Relaxed structures from a DFT study of Sc on Rh's site at the 1/2⟨110⟩ edge dislocation in Rh (Fm-3m)

They can include metastable forms and reference structures, such as a clean host or a free molecule. Learned potentials proposed many of the starting structures, and made any amorphous part.

The defect in the dipole's cell (Rh743Sc), relaxed in PBEsol with the first 508 atoms held:
744
Lattice="41.6992 0 0 0.0692 26.1953 2.3156 0 0 9.2623" pbc="T T T"
Rh 36.153 1.019 0.745
Rh 14 1.176 0.719
Rh 38.925 1.153 0.724
Rh 0.006 1.285 0.7
Rh 11.214 1.309 0.691
Rh 2.791 1.379 0.671
Rh 5.601 1.407 0.656
Rh 8.422 1.389 0.664
Rh 22.491 7.32 0.716
Rh 25.157 7.276 0.715
Rh 27.825 7.275 0.715
Rh 30.493 7.317 0.715
Rh 19.832 7.403 0.717
Rh 33.156 7.396 0.716
Rh 17.188 7.516 0.725
Rh 35.806 7.503 0.72
Rh 38.43 7.634 0.739
Rh 33.389 0.894 0.767
Rh 14.578 7.658 0.751
Rh 12.017 7.824 0.811
Rh 41.007 7.792 0.788
Rh 1.848 7.905 0.868
Rh 4.384 7.889 0.949
Rh 9.481 7.899 0.9
Rh 6.939 7.875 0.963
Rh 7.033 3.547 1.344
Rh 12.718 3.399 1.441
Rh 1.308 3.503 1.411
Rh 9.903 3.521 1.391
Rh 4.162 3.551 1.354
Rh 31.953 3.004 1.519
Rh 34.696 3.109 1.502
Rh 37.447 3.234 1.481
Rh 15.493 3.253 1.474
Rh 40.213 3.371 1.452
Rh 21.224 9.548 1.485
Rh 23.859 9.484 1.477
Rh 26.498 9.463 1.474
Rh 29.138 9.481 1.477
Rh 31.776 9.541 1.483
Rh 18.597 9.649 1.496
Rh 34.407 9.638 1.492
Rh 15.987 9.783 1.515
Rh 37.022 9.764 1.509
Rh 13.395 9.936 1.548
Rh 39.62 9.91 1.537
Rh 34.248 16.243 1.51
Rh 36.844 16.389 1.54
Rh 0.509 10.043 1.577
Rh 3.093 10.103 1.615
Rh 5.663 10.103 1.632
Rh 8.229 10.099 1.623
Rh 10.809 10.058 1.59
Rh 13.569 16.535 1.557
Rh 39.457 16.518 1.558
Rh 0.388 16.619 1.567
Rh 10.941 16.633 1.568
Rh 3.026 16.684 1.574
Rh 5.665 16.708 1.577
Rh 8.304 16.691 1.575
Rh 5.607 5.671 1.94
Rh 2.731 5.662 2.002
Rh 8.459 5.662 1.965
Rh 11.401 5.601 2.108
Rh 16.992 5.339 2.244
Rh 35.967 5.327 2.25
Rh 14.24 5.472 2.208
Rh 38.702 5.452 2.223
Rh 41.498 5.583 2.156
Rh 30.432 11.698 2.241
Rh 7.062 25.436 2.25
Rh 22.426 5.138 2.272
Rh 25.132 5.09 2.277
Rh 27.836 5.09 2.277
Rh 30.541 5.136 2.273
Rh 19.714 5.225 2.262
Rh 33.25 5.219 2.264
Rh 33.052 11.78 2.257
Rh 35.662 11.901 2.276
Rh 38.263 12.043 2.299
Rh 14.754 12.065 2.305
Rh 12.157 12.201 2.336
Rh 40.862 12.181 2.328
Rh 35.438 18.519 2.309
Rh 38.056 18.652 2.33
Rh 1.667 18.846 2.336
Rh 12.33 18.779 2.334
Rh 40.704 18.763 2.335
Rh 4.334 18.893 2.336
Rh 7.002 18.897 2.336
Rh 9.669 18.858 2.336
Rh 34.92 25 2.33
Rh 37.693 25.135 2.309
Rh 12.598 25.284 2.283
Rh 40.458 25.262 2.287
Rh 1.52 25.368 2.266
Rh 4.286 25.429 2.251
Rh 9.834 25.385 2.261
Rh 1.765 12.274 2.36
Rh 4.365 12.309 2.383
Rh 6.959 12.308 2.386
Rh 9.555 12.281 2.368
Rh 37.538 1.086 3.05
Rh 12.607 1.247 3.021
Rh 40.314 1.221 3.028
Rh 1.398 1.339 3
Rh 4.191 1.401 2.976
Rh 7.014 1.404 2.972
Rh 9.82 1.358 2.991
Rh 23.824 7.293 3.031
Rh 26.491 7.27 3.03
Rh 29.16 7.291 3.031
Rh 21.16 7.357 3.032
Rh 31.826 7.352 3.031
Rh 34.484 7.447 3.033
Rh 18.507 7.456 3.035
Rh 15.878 7.583 3.05
Rh 37.122 7.566 3.042
Rh 34.305 14.039 3.05
Rh 32.009 0.839 3.093
Rh 34.77 0.955 3.071
Rh 13.291 7.742 3.093
Rh 39.725 7.71 3.074
Rh 0.58 7.864 3.14
Rh 36.904 14.182 3.078
Rh 13.514 14.338 3.102
Rh 39.507 14.319 3.099
Rh 0.423 14.427 3.116
Rh 10.9 14.44 3.12
Rh 3.044 14.491 3.131
Rh 5.663 14.512 3.139
Rh 8.281 14.496 3.134
Rh 36.52 20.767 3.131
Rh 39.245 20.887 3.111
Rh 0.26 20.987 3.099
Rh 11.084 21.003 3.098
Rh 2.967 21.057 3.092
Rh 5.671 21.086 3.089
Rh 8.376 21.067 3.091
Rh 3.115 7.908 3.229
Rh 10.748 7.88 3.169
Rh 5.66 7.875 3.282
Rh 8.213 7.888 3.255
Rh 2.727 3.541 3.696
Rh 5.598 3.55 3.658
Rh 8.47 3.543 3.677
Rh 11.318 3.47 3.736
Rh 30.584 2.962 3.841
Rh 33.324 3.054 3.827
Rh 16.875 3.184 3.803
Rh 36.07 3.17 3.808
Rh 14.108 3.325 3.774
Rh 38.828 3.302 3.783
Rh 41.604 3.441 3.75
Rh 22.541 9.511 3.796
Rh 25.179 9.468 3.791
Rh 27.818 9.467 3.79
Rh 30.457 9.506 3.795
Rh 19.909 9.594 3.805
Rh 33.093 9.586 3.803
Rh 17.29 9.713 3.82
Rh 35.717 9.698 3.815
Rh 38.323 9.835 3.837
Rh 14.689 9.859 3.846
Rh 35.545 16.317 3.842
Rh 1.567 23.199 3.843
Rh 9.782 23.215 3.841
Rh 4.304 23.256 3.836
Rh 7.043 23.263 3.835
Rh 12.102 10.006 3.884
Rh 40.914 9.983 3.872
Rh 1.802 10.084 3.913
Rh 4.38 10.106 3.942
Rh 6.945 10.101 3.946
Rh 9.517 10.087 3.924
Rh 38.149 16.457 3.866
Rh 12.256 16.589 3.879
Rh 40.77 16.573 3.879
Rh 1.706 16.656 3.886
Rh 4.346 16.701 3.892
Rh 6.985 16.704 3.892
Rh 9.623 16.667 3.887
Rh 35.018 22.852 3.903
Rh 37.778 22.985 3.877
Rh 12.524 23.124 3.856
Rh 40.526 23.104 3.858
Rh 9.921 5.642 4.338
Rh 4.181 5.672 4.271
Rh 7.027 5.668 4.258
Rh 1.252 5.631 4.398
Rh 15.623 5.404 4.545
Rh 12.839 5.542 4.488
Rh 40.089 5.519 4.515
Rh 23.779 5.109 4.591
Rh 26.484 5.084 4.593
Rh 29.188 5.107 4.591
Rh 21.071 5.178 4.583
Rh 31.895 5.173 4.585
Rh 18.355 5.279 4.57
Rh 34.607 5.27 4.573
Rh 37.33 5.388 4.554
Rh 31.743 11.733 4.564
Rh 34.359 11.836 4.581
Rh 16.052 11.989 4.606
Rh 36.964 11.971 4.602
Rh 13.456 12.138 4.636
Rh 39.562 12.115 4.629
Rh 34.145 18.441 4.602
Rh 36.742 18.589 4.638
Rh 39.378 18.711 4.65
Rh 36.308 25.068 4.635
Rh 13.981 25.221 4.61
Rh 39.076 25.2 4.614
Rh 0.14 25.319 4.592
Rh 11.216 25.34 4.587
Rh 2.901 25.405 4.573
Rh 5.673 25.44 4.565
Rh 8.449 25.417 4.569
Rh 0.464 12.235 4.659
Rh 10.856 12.248 4.668
Rh 3.066 12.298 4.689
Rh 5.662 12.311 4.703
Rh 8.256 12.3 4.695
Rh 0.334 18.808 4.651
Rh 11.001 18.823 4.651
Rh 3 18.874 4.652
Rh 5.669 18.9 4.652
Rh 8.336 18.883 4.652
Rh 33.53 24.933 4.658
Rh 0.006 1.285 5.331
Rh 11.214 1.309 5.322
Rh 2.791 1.379 5.302
Rh 5.601 1.407 5.287
Rh 8.422 1.389 5.295
Rh 22.491 7.32 5.347
Rh 25.157 7.276 5.346
Rh 27.825 7.275 5.346
Rh 30.493 7.317 5.347
Rh 19.832 7.403 5.348
Rh 33.156 7.396 5.347
Rh 33.389 0.894 5.398
Rh 36.153 1.019 5.376
Rh 14 1.176 5.35
Rh 38.925 1.153 5.355
Rh 17.188 7.516 5.356
Rh 35.806 7.503 5.351
Rh 38.43 7.634 5.37
Rh 14.578 7.658 5.382
Rh 12.017 7.824 5.443
Rh 41.007 7.792 5.419
Rh 33.005 13.975 5.351
Rh 35.604 14.11 5.38
Rh 14.817 14.272 5.407
Rh 38.204 14.253 5.405
Rh 12.208 14.394 5.427
Rh 40.813 14.378 5.423
Rh 1.733 14.465 5.44
Rh 9.59 14.474 5.443
Rh 37.885 20.829 5.435
Rh 40.603 20.94 5.42
Rh 1.614 21.026 5.41
Rh 9.729 21.04 5.409
Rh 12.44 20.958 5.419
Rh 4.32 21.077 5.406
Rh 7.023 21.083 5.405
Rh 1.848 7.905 5.5
Rh 9.481 7.899 5.531
Rh 4.354 14.506 5.452
Rh 6.972 14.509 5.454
Rh 35.145 20.702 5.464
Rh 4.384 7.889 5.58
Rh 6.939 7.875 5.594
Rh 1.308 3.503 6.042
Rh 7.033 3.547 5.975
Rh 9.903 3.521 6.022
Rh 4.162 3.551 5.985
Rh 34.696 3.109 6.133
Rh 37.447 3.234 6.112
Rh 15.493 3.252 6.105
Rh 12.718 3.399 6.072
Rh 40.213 3.371 6.083
Rh 21.224 9.548 6.116
Rh 23.859 9.484 6.108
Rh 26.498 9.463 6.105
Rh 29.138 9.481 6.108
Rh 31.776 9.541 6.114
Rh 18.597 9.649 6.127
Rh 34.407 9.638 6.123
Rh 15.987 9.783 6.147
Rh 37.022 9.764 6.14
Rh 34.248 16.243 6.141
Rh 5.673 23.266 6.15
Rh 31.953 3.004 6.15
Rh 13.395 9.936 6.179
Rh 39.62 9.91 6.169
Rh 0.509 10.043 6.208
Rh 3.093 10.103 6.246
Rh 10.809 10.058 6.221
Rh 36.844 16.389 6.171
Rh 13.569 16.535 6.188
Rh 39.457 16.518 6.189
Rh 0.388 16.619 6.198
Rh 10.941 16.633 6.199
Rh 3.026 16.684 6.205
Rh 5.665 16.708 6.208
Rh 8.304 16.691 6.206
Rh 36.4 22.92 6.205
Rh 39.153 23.047 6.183
Rh 0.198 23.155 6.166
Rh 2.935 23.233 6.154
Rh 8.413 23.245 6.153
Rh 11.152 23.174 6.163
Rh 5.663 10.103 6.263
Rh 8.229 10.099 6.254
Rh 2.731 5.662 6.633
Rh 5.607 5.671 6.571
Rh 8.459 5.662 6.597
Rh 11.401 5.601 6.739
Rh 14.24 5.472 6.839
Rh 41.498 5.583 6.787
Rh 22.426 5.138 6.903
Rh 25.132 5.09 6.908
Rh 27.836 5.09 6.908
Rh 30.541 5.136 6.904
Rh 19.714 5.225 6.893
Rh 33.25 5.219 6.895
Rh 16.992 5.339 6.875
Rh 35.967 5.327 6.881
Rh 38.702 5.452 6.854
Rh 30.432 11.698 6.872
Rh 33.052 11.78 6.888
Rh 35.662 11.901 6.907
Rh 38.263 12.043 6.93
Rh 14.754 12.065 6.936
Rh 35.438 18.519 6.94
Rh 37.693 25.135 6.94
Rh 12.598 25.284 6.914
Rh 40.458 25.262 6.919
Rh 1.52 25.368 6.897
Rh 4.286 25.429 6.883
Rh 7.062 25.436 6.881
Rh 9.834 25.385 6.892
Rh 12.157 12.201 6.967
Rh 40.862 12.181 6.959
Rh 1.765 12.274 6.991
Rh 4.365 12.309 7.014
Rh 6.959 12.308 7.017
Rh 9.555 12.281 6.999
Rh 38.056 18.652 6.961
Rh 1.667 18.846 6.967
Rh 12.33 18.779 6.965
Rh 40.704 18.763 6.967
Rh 4.334 18.893 6.967
Rh 7.002 18.897 6.967
Rh 9.669 18.858 6.967
Rh 34.92 25 6.961
Rh 1.398 1.339 7.631
Rh 4.191 1.401 7.607
Rh 7.014 1.404 7.603
Rh 9.82 1.358 7.622
Rh 32.009 0.839 7.724
Rh 34.77 0.955 7.702
Rh 37.538 1.086 7.681
Rh 12.607 1.247 7.652
Rh 40.314 1.221 7.659
Rh 23.824 7.293 7.662
Rh 26.491 7.27 7.661
Rh 29.16 7.291 7.662
Rh 21.16 7.357 7.663
Rh 31.826 7.352 7.662
Rh 34.484 7.447 7.663
Rh 18.507 7.456 7.666
Rh 15.878 7.583 7.681
Rh 37.122 7.566 7.673
Rh 13.291 7.742 7.723
Rh 39.725 7.71 7.705
Rh 34.305 14.039 7.682
Rh 36.904 14.182 7.709
Rh 13.514 14.338 7.733
Rh 39.507 14.319 7.73
Rh 0.423 14.427 7.747
Rh 39.245 20.887 7.742
Rh 0.26 20.987 7.73
Rh 11.084 21.003 7.729
Rh 2.967 21.057 7.723
Rh 5.671 21.086 7.721
Rh 8.376 21.067 7.722
Rh 0.58 7.864 7.771
Rh 10.748 7.88 7.8
Rh 10.9 14.44 7.751
Rh 3.044 14.491 7.762
Rh 5.663 14.512 7.77
Rh 8.281 14.496 7.765
Rh 36.52 20.767 7.763
Rh 3.115 7.909 7.86
Rh 5.66 7.875 7.913
Rh 8.213 7.888 7.885
Rh 2.727 3.541 8.327
Rh 5.598 3.55 8.288
Rh 8.47 3.543 8.308
Rh 16.874 3.183 8.434
Rh 36.07 3.17 8.439
Rh 14.108 3.325 8.405
Rh 38.828 3.302 8.414
Rh 41.604 3.441 8.381
Rh 11.318 3.469 8.366
Rh 22.541 9.511 8.427
Rh 25.179 9.468 8.421
Rh 27.818 9.467 8.421
Rh 30.457 9.506 8.426
Rh 19.909 9.594 8.436
Rh 33.093 9.586 8.434
Rh 35.717 9.698 8.446
Rh 30.584 2.962 8.472
Rh 33.324 3.054 8.457
Rh 17.29 9.713 8.451
Rh 38.323 9.835 8.468
Rh 14.689 9.859 8.477
Rh 12.102 10.006 8.515
Rh 40.914 9.983 8.503
Rh 1.802 10.084 8.544
Rh 35.545 16.317 8.473
Rh 38.149 16.457 8.497
Rh 12.256 16.589 8.51
Rh 40.77 16.573 8.51
Rh 1.706 16.656 8.517
Rh 4.346 16.701 8.523
Rh 6.985 16.704 8.523
Rh 9.623 16.667 8.518
Rh 35.018 22.852 8.534
Rh 37.778 22.985 8.508
Rh 12.524 23.124 8.487
Rh 40.526 23.104 8.489
Rh 1.567 23.199 8.474
Rh 9.782 23.215 8.472
Rh 4.304 23.256 8.467
Rh 7.043 23.263 8.466
Rh 4.38 10.106 8.573
Rh 6.945 10.101 8.577
Rh 9.517 10.087 8.555
Rh 4.181 5.672 8.902
Rh 7.027 5.668 8.889
Rh 1.251 5.631 9.029
Rh 9.921 5.642 8.969
Rh 12.839 5.542 9.119
Rh 40.089 5.519 9.145
Rh 23.779 5.109 9.221
Rh 26.484 5.084 9.224
Rh 29.188 5.107 9.222
Rh 21.071 5.178 9.214
Rh 31.895 5.173 9.216
Rh 18.355 5.279 9.201
Rh 34.607 5.27 9.204
Rh 15.623 5.404 9.176
Rh 37.33 5.388 9.185
Rh 31.743 11.733 9.195
Rh 34.359 11.836 9.212
Rh 16.052 11.989 9.237
Rh 36.964 11.971 9.233
Rh 34.145 18.441 9.233
Rh 13.981 25.221 9.241
Rh 39.076 25.2 9.245
Rh 0.14 25.319 9.223
Rh 11.216 25.34 9.218
Rh 2.901 25.405 9.204
Rh 5.673 25.44 9.196
Rh 8.449 25.417 9.2
Rh 13.456 12.138 9.266
Rh 39.562 12.115 9.259
Rh 0.464 12.235 9.29
Rh 10.856 12.248 9.299
Rh 3.066 12.298 9.32
Rh 5.662 12.311 9.334
Rh 8.256 12.3 9.326
Rh 36.742 18.589 9.269
Rh 39.378 18.711 9.28
Rh 0.334 18.808 9.282
Rh 11.001 18.823 9.282
Rh 3 18.874 9.282
Rh 5.669 18.9 9.283
Rh 8.336 18.883 9.282
Rh 33.53 24.933 9.288
Rh 36.308 25.068 9.266
Rh 33.005 13.975 9.982
Rh 35.604 14.11 10.011
Rh 14.817 14.272 10.038
Rh 38.204 14.253 10.035
Rh 1.614 21.026 10.041
Rh 9.729 21.04 10.04
Rh 12.44 20.958 10.05
Rh 4.32 21.078 10.036
Rh 7.023 21.083 10.036
Rh 12.208 14.394 10.057
Rh 40.813 14.378 10.054
Rh 1.733 14.465 10.071
Rh 4.354 14.506 10.083
Rh 6.972 14.509 10.085
Rh 9.59 14.474 10.074
Rh 35.145 20.702 10.095
Rh 37.885 20.829 10.066
Rh 40.603 20.94 10.051
Rh 36.4 22.92 10.836
Rh 39.153 23.047 10.813
Rh 0.198 23.155 10.796
Rh 2.935 23.233 10.785
Rh 8.413 23.245 10.784
Rh 11.152 23.174 10.794
Rh 5.673 23.266 10.781
Rh 16.775 1.039 0.742
Rh 25.08 0.734 0.793
Rh 27.858 0.735 0.796
Rh 22.316 0.796 0.78
Rh 30.631 0.795 0.787
Rh 19.549 0.903 0.76
Rh 23.947 16.072 1.437
Rh 26.511 16.062 1.421
Rh 29.08 16.063 1.435
Rh 23.739 2.929 1.528
Rh 26.477 2.902 1.53
Rh 29.213 2.928 1.527
Rh 20.998 3.009 1.516
Rh 18.254 3.118 1.497
Rh 21.361 16.108 1.472
Rh 31.662 16.115 1.471
Rh 18.778 16.259 1.514
Rh 16.183 16.407 1.542
Rh 25.245 18.303 2.1
Rh 27.794 18.277 2.098
Rh 22.575 11.7 2.243
Rh 25.195 11.66 2.231
Rh 27.813 11.66 2.231
Rh 22.685 18.215 2.21
Rh 30.33 18.26 2.176
Rh 19.957 11.787 2.26
Rh 17.351 11.917 2.279
Rh 20.17 18.376 2.258
Rh 32.867 18.361 2.256
Rh 17.596 18.537 2.311
Rh 14.976 18.669 2.329
Rh 18.134 25.02 2.326
Rh 15.363 25.157 2.305
Rh 23.718 24.778 2.373
Rh 26.57 24.781 2.397
Rh 29.36 24.788 2.381
Rh 20.902 24.902 2.355
Rh 32.143 24.875 2.355
Rh 15.389 1.107 3.046
Rh 21.311 13.924 3.023
Rh 23.915 13.865 2.993
Rh 26.509 13.854 2.982
Rh 29.104 13.867 2.992
Rh 31.705 13.924 3.02
Rh 26.471 0.728 3.114
Rh 20.932 0.844 3.087
Rh 23.697 0.752 3.106
Rh 29.248 0.76 3.11
Rh 18.163 0.969 3.067
Rh 18.712 14.053 3.054
Rh 16.117 14.201 3.08
Rh 16.509 20.786 3.129
Rh 13.793 20.906 3.109
Rh 33.758 20.636 3.174
Rh 19.27 20.651 3.162
Rh 22.171 20.514 3.34
Rh 30.889 20.531 3.303
Rh 25.14 20.497 3.449
Rh 27.967 20.495 3.412
Rh 25.228 16.065 3.743
Rh 27.794 16.058 3.74
Rh 25.107 2.91 3.844
Rh 27.846 2.91 3.845
Rh 22.37 2.965 3.837
Rh 19.627 3.061 3.822
Rh 22.656 16.056 3.784
Rh 30.37 16.078 3.766
Rh 20.07 16.18 3.811
Rh 32.955 16.172 3.806
Rh 17.482 16.335 3.845
Rh 14.879 16.475 3.866
Rh 20.81 22.719 3.924
Rh 32.245 22.716 3.937
Rh 18.029 22.871 3.897
Rh 15.267 23.007 3.875
Rh 23.653 22.609 3.973
Rh 26.552 22.623 4.013
Rh 29.414 22.625 3.988
Rh 23.969 18.276 4.439
Rh 26.518 18.288 4.404
Rh 29.063 18.261 4.447
Rh 26.504 11.656 4.544
Rh 21.435 18.289 4.542
Rh 31.596 18.294 4.535
Rh 21.265 11.738 4.568
Rh 23.885 11.675 4.552
Rh 29.123 11.673 4.551
Rh 18.652 11.849 4.585
Rh 18.89 18.46 4.609
Rh 16.291 18.606 4.639
Rh 13.656 18.728 4.648
Rh 16.749 25.088 4.631
Rh 22.32 24.819 4.669
Rh 25.128 24.759 4.692
Rh 27.959 24.769 4.709
Rh 30.751 24.822 4.684
Rh 19.529 24.946 4.656
Rh 22.613 13.89 5.324
Rh 25.213 13.859 5.3
Rh 27.806 13.856 5.299
Rh 30.404 13.888 5.32
Rh 25.082 0.736 5.426
Rh 27.86 0.736 5.429
Rh 22.313 0.796 5.412
Rh 30.63 0.795 5.418
Rh 19.549 0.904 5.392
Rh 16.777 1.037 5.372
Rh 20.011 13.984 5.355
Rh 17.415 14.128 5.383
Rh 15.151 20.848 5.433
Rh 20.615 20.576 5.512
Rh 32.342 20.576 5.538
Rh 17.875 20.721 5.458
Rh 23.68 20.505 5.715
Rh 26.593 20.498 5.738
Rh 29.415 20.505 5.693
Rh 20.999 3.009 6.146
Rh 18.252 3.121 6.129
Rh 21.363 16.119 6.111
Rh 23.948 16.065 6.073
Rh 26.514 16.062 6.055
Rh 29.081 16.063 6.065
Rh 31.663 16.115 6.101
Rh 18.778 16.259 6.146
Rh 23.739 2.932 6.158
Rh 26.477 2.903 6.161
Rh 29.215 2.93 6.159
Rh 16.183 16.408 6.173
Rh 19.411 22.804 6.233
Rh 33.635 22.783 6.234
Rh 16.645 22.941 6.201
Rh 13.893 23.068 6.18
Rh 22.209 22.645 6.256
Rh 25.111 22.61 6.325
Rh 27.988 22.627 6.332
Rh 30.837 22.659 6.276
Rh 25.245 18.289 6.723
Rh 27.797 18.277 6.734
Rh 22.705 18.26 6.804
Rh 30.331 18.259 6.807
Rh 22.575 11.7 6.874
Rh 25.195 11.66 6.862
Rh 27.813 11.661 6.862
Rh 19.957 11.788 6.891
Rh 17.351 11.918 6.911
Rh 20.173 18.373 6.901
Rh 32.867 18.361 6.888
Rh 17.598 18.537 6.944
Rh 15.364 25.157 6.936
Rh 14.977 18.669 6.961
Rh 23.719 24.795 6.984
Rh 26.537 24.761 7.021
Rh 29.359 24.788 7.014
Rh 20.931 24.877 6.978
Rh 32.141 24.873 6.985
Rh 18.137 25.019 6.958
Rh 23.913 13.862 7.625
Rh 26.509 13.855 7.613
Rh 29.104 13.867 7.623
Rh 26.469 0.729 7.741
Rh 20.932 0.848 7.716
Rh 23.697 0.754 7.735
Rh 29.246 0.759 7.739
Rh 18.163 0.97 7.696
Rh 15.388 1.107 7.677
Rh 21.311 13.927 7.655
Rh 31.705 13.924 7.651
Rh 18.713 14.054 7.685
Rh 16.117 14.202 7.712
Rh 13.792 20.905 7.74
Rh 33.757 20.636 7.807
Rh 19.276 20.655 7.797
Rh 16.51 20.786 7.757
Rh 22.101 20.527 7.878
Rh 30.89 20.531 7.926
Rh 25.143 20.492 8.04
Rh 27.968 20.498 8.046
Rh 25.238 16.032 8.374
Rh 22.653 16.073 8.403
Rh 27.798 16.063 8.373
Rh 30.371 16.079 8.398
Rh 20.07 16.184 8.443
Rh 32.956 16.172 8.437
Rh 25.108 2.91 8.476
Rh 27.846 2.911 8.476
Rh 22.37 2.965 8.469
Rh 19.626 3.063 8.454
Rh 17.483 16.336 8.476
Rh 14.879 16.475 8.497
Rh 18.027 22.871 8.531
Rh 15.267 23.006 8.505
Rh 23.642 22.62 8.588
Rh 29.421 22.625 8.623
Rh 20.83 22.722 8.57
Rh 32.243 22.716 8.567
Rh 26.526 22.614 8.661
Rh 23.983 18.241 9.045
Rh 26.514 18.293 9.036
Rh 29.065 18.261 9.08
Rh 21.265 11.739 9.198
Rh 23.885 11.674 9.183
Rh 26.505 11.654 9.175
Rh 29.123 11.674 9.182
Rh 18.652 11.847 9.216
Rh 21.456 18.311 9.184
Rh 31.597 18.293 9.166
Rh 18.894 18.463 9.241
Rh 16.293 18.605 9.27
Rh 13.656 18.728 9.279
Rh 22.325 24.821 9.309
Rh 25.117 24.759 9.33
Rh 27.953 24.766 9.333
Rh 30.752 24.823 9.316
Rh 19.532 24.947 9.283
Rh 16.749 25.088 9.263
Rh 25.212 13.853 9.935
Rh 27.806 13.856 9.931
Rh 22.614 13.891 9.954
Rh 30.404 13.888 9.951
Rh 20.01 13.981 9.985
Rh 17.415 14.127 10.015
Rh 20.64 20.585 10.149
Rh 17.861 20.72 10.088
Rh 15.152 20.848 10.063
Rh 32.336 20.577 10.171
Sc 23.615 20.481 10.319
Rh 29.44 20.506 10.319
Rh 26.572 20.497 10.368
Rh 16.645 22.942 10.833
Rh 13.893 23.068 10.811
Rh 22.2 22.671 10.905
Rh 30.84 22.663 10.91
Rh 19.412 22.799 10.858
Rh 33.635 22.783 10.865
Rh 25.12 22.627 10.96
Rh 27.986 22.618 10.953
